Relaxed structures: Fm-3m Ir(110) on I4/mmm Sr2TiO4(001)

3 cells of Ir(110) on 2 of Sr2TiO4(001), with [001] along [010]; the film is strained by +1.3% and −4.5% in the plane and +0.7% along its normal. The learned potential PET-MAD placed the film on the substrate, for up to three pairs of terminations. DFT then relaxed up to 6 Å on each side of the interface, with the rest of the substrate held and the rest of the film rigid, and the same atoms of each slab alone.

The interface (Ir27O24Sr12Ti6), relaxed in r2SCAN+rVV10:
69
Lattice="3.8813 0 0 0 7.7626 0 0 0 43.2" pbc="T T F"
O 3.874 3.88 6.911
O 3.874 7.762 6.911
Sr 1.946 1.946 7.078
Sr 1.946 5.828 7.078
Ti 0.002 0.004 8.851
O 1.937 0.001 8.865
O 3.878 1.942 8.863
Ti 0.002 3.885 8.851
O 1.937 3.882 8.865
O 3.878 5.823 8.863
Sr 1.942 1.944 10.71
Sr 1.942 5.825 10.71
O 3.876 0.001 10.864
O 3.876 3.882 10.864
O 1.941 1.941 13.177
O 1.941 5.822 13.177
Sr 0 0 13.336
Sr 0 3.881 13.336
O 1.941 0 15.167
O 0 1.941 15.167
Ti 1.941 1.941 15.167
O 1.941 3.881 15.167
O 0 5.822 15.167
Ti 1.941 5.822 15.167
Sr 0 0 16.998
Sr 0 3.881 16.998
O 1.941 1.941 17.157
O 1.941 5.822 17.157
O 0 0.059 19.463
O 0 3.822 19.463
Sr 1.941 1.94 19.629
Sr 1.941 5.822 19.617
O 0 5.822 21.313
O 1.941 0.012 21.444
Ti 0 3.891 21.429
O 1.941 3.868 21.444
Ti 0 7.752 21.428
O 0 1.94 21.549
Sr 1.941 1.94 23.298
Sr 1.941 5.822 23.259
O 0 4.067 23.406
O 0 7.576 23.406
Ir 0 4.473 25.5
Ir 0 7.169 25.5
Ir 0 1.94 25.704
Ir 1.941 5.821 26.777
Ir 1.941 0.642 26.858
Ir 1.941 3.237 26.858
Ir 0 4.537 28.165
Ir 0 7.105 28.165
Ir 0 1.94 28.277
Ir 1.941 0.637 29.584
Ir 1.941 3.242 29.584
Ir 1.941 5.821 29.568
Ir 0 1.94 30.958
Ir 0 4.527 30.958
Ir 0 7.115 30.958
Ir 1.941 0.646 32.285
Ir 1.941 3.234 32.285
Ir 1.941 5.821 32.285
Ir 0.001 1.939 33.666
Ir 0.001 4.527 33.666
Ir 0.001 7.114 33.666
Ir 1.944 0.646 35.065
Ir 1.944 3.233 35.065
Ir 1.944 5.821 35.065
Ir 0.006 1.939 36.286
Ir 0.006 4.527 36.286
Ir 0.006 7.115 36.286

The strained slab of Fm-3m Ir(110) alone (Ir27), relaxed in r2SCAN+rVV10:
27
Lattice="3.8813 0 0 0 7.7626 0 0 0 24" pbc="T T F"
Ir 3.878 1.94 6.661
Ir 3.878 4.527 6.661
Ir 3.878 7.115 6.661
Ir 1.937 0.646 7.882
Ir 1.937 3.233 7.882
Ir 1.937 5.821 7.882
Ir 3.878 1.939 9.295
Ir 3.878 4.527 9.295
Ir 3.878 7.115 9.295
Ir 1.938 0.645 10.641
Ir 1.938 3.233 10.641
Ir 1.938 5.821 10.641
Ir 3.878 1.939 12.009
Ir 3.878 4.527 12.009
Ir 3.878 7.114 12.009
Ir 1.938 0.646 13.335
Ir 1.938 3.233 13.335
Ir 1.938 5.821 13.335
Ir 3.88 1.939 14.716
Ir 3.88 4.526 14.716
Ir 3.88 7.114 14.716
Ir 1.941 0.646 16.115
Ir 1.941 3.233 16.115
Ir 1.941 5.821 16.115
Ir 0.003 1.939 17.337
Ir 0.003 4.527 17.337
Ir 0.003 7.114 17.337
